Relaxed structures from a DFT study of Mn on Ga's site at the antiphase boundary on (110) in GaP (F-43m); after sliding sideways from the ideal structure

They can include metastable forms, forms that only their symmetry keeps from distorting, and reference structures, such as a clean host or a free molecule. Many lattices were held, and may come from another functional. Learned potentials proposed many of the starting structures, and made any amorphous part.

A periodic cell with the fault and a point defect at one site (107 Ga, 1 Mn and 108 P atoms, charge -1, net moment 5 μB), relaxed in r2SCAN:
216
Lattice="0 10.9329 0 -11.5961 0 0 0 0 34.8195" pbc="T T T"
P -7.733 4.309 0.941
P -3.867 4.309 0.941
P -0.002 4.309 0.94
P -7.732 9.776 0.941
P -3.868 9.776 0.941
P -0.002 9.776 0.941
Ga -9.665 2.942 0.96
Ga -5.8 2.943 0.96
Ga -1.935 2.942 0.96
Ga -9.665 8.409 0.96
Ga -5.8 8.409 0.961
Ga -1.935 8.409 0.96
Ga -7.731 0.21 2.866
Ga -3.867 0.21 2.866
Ga -0.001 0.21 2.867
P -9.664 1.577 2.904
P -5.799 1.578 2.904
P -1.934 1.577 2.904
Ga -7.732 5.676 2.867
Ga -3.866 5.676 2.867
Ga -0.001 5.676 2.864
P -9.665 7.044 2.903
P -5.799 7.043 2.904
P -1.934 7.044 2.903
Ga -9.664 2.959 4.845
Ga -5.798 2.96 4.845
Ga -1.933 2.959 4.845
P -7.731 4.32 4.788
P -3.866 4.32 4.787
P 0 4.319 4.781
Ga -9.664 8.427 4.844
Ga -5.798 8.426 4.845
Ga -1.933 8.427 4.844
P -7.731 9.787 4.786
P -3.866 9.787 4.785
P 0 9.787 4.786
Ga -7.73 0.088 6.804
Ga -3.866 0.088 6.803
Ga 0 0.088 6.805
P -9.663 1.507 6.759
P -5.798 1.509 6.759
P -1.933 1.507 6.759
Ga -7.732 5.557 6.805
Ga -3.864 5.557 6.805
Ga 0 5.556 6.797
P -9.663 6.977 6.758
P -5.798 6.975 6.759
P -1.932 6.977 6.757
Ga 0 4.011 8.638
P -9.664 2.593 8.684
P -5.798 2.599 8.682
P -1.931 2.593 8.683
Ga -7.734 4.012 8.651
Ga -3.862 4.013 8.651
P -9.663 8.061 8.684
P -5.798 8.058 8.686
P -1.933 8.061 8.683
Ga -7.73 9.479 8.651
Ga -3.866 9.479 8.651
Ga 0 9.48 8.654
Ga -9.663 1.148 10.62
Ga -5.797 1.149 10.61
Ga -1.932 1.148 10.619
P 0.001 5.244 10.639
Ga -9.666 6.607 10.609
Ga -5.797 6.597 10.607
Ga -1.929 6.607 10.609
P -7.733 5.243 10.66
P -3.862 5.243 10.66
P -7.727 10.722 10.654
P -3.868 10.721 10.654
P 0.001 10.72 10.659
P -9.669 2.524 12.55
P -5.797 2.524 12.545
P -1.926 2.524 12.55
P -9.655 8.003 12.527
P -5.797 7.975 12.535
P -1.939 8.003 12.527
Ga -7.736 3.886 12.593
Ga -3.859 3.886 12.592
Ga 0 3.915 12.59
Ga -7.72 9.351 12.573
Ga -3.875 9.352 12.572
Ga 0.001 9.36 12.587
Ga -5.798 1.147 14.494
Ga -9.648 1.15 14.508
Ga -1.948 1.15 14.508
P -7.739 5.255 14.508
P -3.857 5.255 14.508
P 0 5.281 14.479
Ga -9.681 6.622 14.47
Ga -5.798 6.603 14.489
Ga -1.915 6.622 14.47
P -7.723 10.706 14.493
P -3.873 10.706 14.493
P 0 10.727 14.503
P -9.647 2.499 16.426
P -5.798 2.523 16.426
P -1.951 2.499 16.426
Ga -7.745 3.857 16.426
Ga -3.852 3.858 16.426
Mn -0.001 3.89 16.429
P -9.664 7.982 16.426
P -5.798 7.978 16.426
P -1.931 7.982 16.426
Ga -7.732 9.344 16.426
Ga -3.863 9.344 16.426
Ga 0.001 9.352 16.426
Ga -9.647 1.15 18.344
Ga -1.948 1.15 18.344
P -7.739 5.255 18.343
P -3.856 5.256 18.344
P 0.001 10.727 18.349
Ga -5.797 1.147 18.358
P 0 5.283 18.374
Ga -9.681 6.623 18.382
Ga -5.798 6.604 18.364
Ga -1.915 6.623 18.382
P -7.722 10.706 18.359
P -3.873 10.706 18.359
P -9.669 2.524 20.302
P -5.797 2.525 20.306
P -1.926 2.524 20.302
Ga -7.736 3.887 20.259
Ga -3.859 3.887 20.259
Ga 0.001 3.915 20.262
P -9.655 8.004 20.325
P -5.797 7.976 20.318
P -1.939 8.004 20.325
Ga -7.72 9.352 20.28
Ga -3.875 9.352 20.28
Ga 0.001 9.361 20.265
Ga -9.663 1.149 22.233
Ga -1.931 1.149 22.233
Ga -5.797 1.151 22.242
P -7.733 5.244 22.192
P -3.861 5.243 22.192
P 0.001 5.245 22.213
Ga -9.666 6.607 22.243
Ga -5.797 6.597 22.245
Ga -1.929 6.607 22.242
P -11.595 10.72 22.193
P -7.726 10.723 22.198
P -3.868 10.723 22.198
P -9.664 2.593 24.169
P -5.797 2.6 24.17
P -1.931 2.593 24.169
Ga -7.733 4.013 24.201
Ga -3.861 4.013 24.201
Ga 0.001 4.012 24.214
P -9.662 8.061 24.168
P -5.797 8.058 24.166
P -1.932 8.061 24.168
Ga -7.729 9.48 24.201
Ga -3.866 9.48 24.201
Ga 0.001 9.481 24.198
Ga -7.73 0.089 26.049
Ga -3.866 0.089 26.049
Ga 0.001 0.088 26.047
Ga -7.732 5.557 26.047
Ga -3.864 5.557 26.047
P -9.662 1.508 26.094
P -5.797 1.51 26.093
P -1.933 1.507 26.094
Ga 0 5.557 26.056
P -9.663 6.978 26.095
P -5.798 6.976 26.094
P -1.932 6.978 26.095
Ga -9.664 2.959 28.008
Ga -5.798 2.96 28.007
Ga -1.933 2.959 28.008
Ga -9.663 8.427 28.009
Ga -5.798 8.426 28.008
Ga -1.933 8.427 28.009
P -7.731 4.321 28.065
P -3.865 4.321 28.065
P 0 4.32 28.071
P -7.73 9.787 28.067
P -3.866 9.787 28.067
P 0 9.788 28.067
P -9.664 1.578 29.949
P -5.799 1.579 29.949
P -1.934 1.578 29.949
P -9.664 7.044 29.95
P -5.799 7.044 29.949
P -1.933 7.044 29.95
Ga -7.731 0.211 29.986
Ga -3.867 0.21 29.986
Ga -0.001 0.211 29.986
Ga -7.732 5.676 29.985
Ga -3.866 5.676 29.985
Ga -0.001 5.677 29.989
Ga -9.665 2.943 31.893
Ga -5.8 2.943 31.893
Ga -1.934 2.943 31.893
P -7.732 4.31 31.911
P -3.867 4.31 31.911
P -0.001 4.309 31.913
Ga -9.665 8.409 31.893
Ga -5.8 8.409 31.892
Ga -1.934 8.409 31.893
P -7.732 9.776 31.912
P -3.867 9.776 31.912
P -0.002 9.776 31.912
Ga -7.733 0.209 33.836
Ga -3.868 0.209 33.836
Ga -0.002 0.209 33.836
P -9.665 1.578 33.836
P -5.8 1.578 33.836
P -1.935 1.578 33.836
Ga -7.733 5.676 33.836
Ga -3.867 5.676 33.836
Ga -0.002 5.676 33.836
P -9.666 7.045 33.836
P -5.8 7.044 33.836
P -1.935 7.045 33.836
